Relaxed structures: Al0.3125Ga0.6875As/Al0.375Ga0.625As0.8125P0.1875 on GaAs(001)

Each layer is strained to the substrate's lattice, and an alloy is one quasirandom cell.

A superlattice of the two layers (Al18As44Ga30P4), relaxed in r2SCAN:
96
Lattice="7.9917 0 0 0 7.9917 0 0 0 33.7255" pbc="T T T"
Al -0.001 3.997 0.719
Ga 3.994 4.031 0.702
Al 3.994 7.943 0.696
Al 0.001 7.99 0.721
As 2.001 4.001 2.125
As 5.99 3.997 2.123
As 2.005 7.986 2.12
As 5.986 7.988 2.118
Ga 2.009 1.997 3.536
Al 5.983 1.995 3.531
Ga 1.999 5.994 3.545
Ga 5.993 5.993 3.54
As 7.989 1.999 4.938
As 3.998 1.997 4.956
As 3.997 5.994 4.955
As 7.99 5.993 4.953
Ga 0.002 0.002 6.362
Ga 0.002 3.994 6.362
Ga 3.994 3.997 6.367
Ga 3.994 7.99 6.368
As 1.998 0.003 7.779
As 5.994 0 7.776
As 1.997 3.994 7.778
As 5.995 3.995 7.775
Al 1.997 1.999 9.192
Ga 5.993 1.999 9.19
Ga 1.998 5.993 9.185
Ga 5.995 5.993 9.188
As 0.001 1.997 10.605
As 3.994 1.994 10.605
As 0.001 5.995 10.606
As 3.995 5.998 10.604
Al 3.999 0 12.026
Al 7.99 0 12.018
Ga 3.997 3.998 12.015
Al 7.988 3.997 12.012
As 1.996 0.003 13.429
As 5.997 0.003 13.436
As 1.995 3.993 13.426
As 5.996 3.994 13.43
Ga 1.997 5.991 14.84
Ga 5.995 5.989 14.846
Ga 1.997 2.001 14.854
Al 5.997 2.002 14.851
As -0.001 2 16.273
As 3.998 2 16.256
As 0.003 5.995 16.26
As 3.993 5.992 16.257
Ga 3.994 0.004 17.667
Ga 0.006 4.004 17.683
Ga 3.989 3.993 17.672
Al 0.003 7.988 17.679
As 2.004 4.008 19.106
As 5.987 4.007 19.084
As 2.004 7.98 19.087
As 5.989 7.982 19.081
Ga 1.999 1.991 20.491
Ga 5.993 2.001 20.475
Al 2.045 6.006 20.531
Al 5.948 5.995 20.512
As 4.004 1.99 21.893
As 7.983 1.988 21.908
P 4.005 6.005 21.888
As 7.983 6.007 21.881
Ga 3.999 4.04 23.239
Al 7.989 4.012 23.279
Al 4.041 7.948 23.278
Al 7.945 7.978 23.325
As 2.011 4.014 24.665
As 5.98 4.012 24.666
As 2.012 7.977 24.66
P 5.977 7.976 24.666
Ga 2.008 1.997 26.049
Ga 5.983 1.955 26.012
Ga 2.046 5.998 26.099
Ga 5.948 6.036 26.061
As 4.005 1.99 27.443
As 7.982 1.988 27.442
P 4.006 6.003 27.444
As 7.983 6.004 27.444
Ga 4.008 4.039 28.797
Ga 7.981 4.002 28.842
Ga 3.997 7.948 28.814
Al -0.001 7.985 28.863
As 2.015 4.015 30.226
As 5.978 4.016 30.247
As 2.014 7.969 30.247
As 5.978 7.969 30.251
Ga 2.013 2.003 31.619
Ga 5.98 2 31.625
Al 2.048 5.987 31.683
Al 5.945 5.992 31.692
As 0.002 1.999 33.03
As 0.004 5.992 33.042
As 3.994 1.995 33.052
P 3.993 5.987 33.056
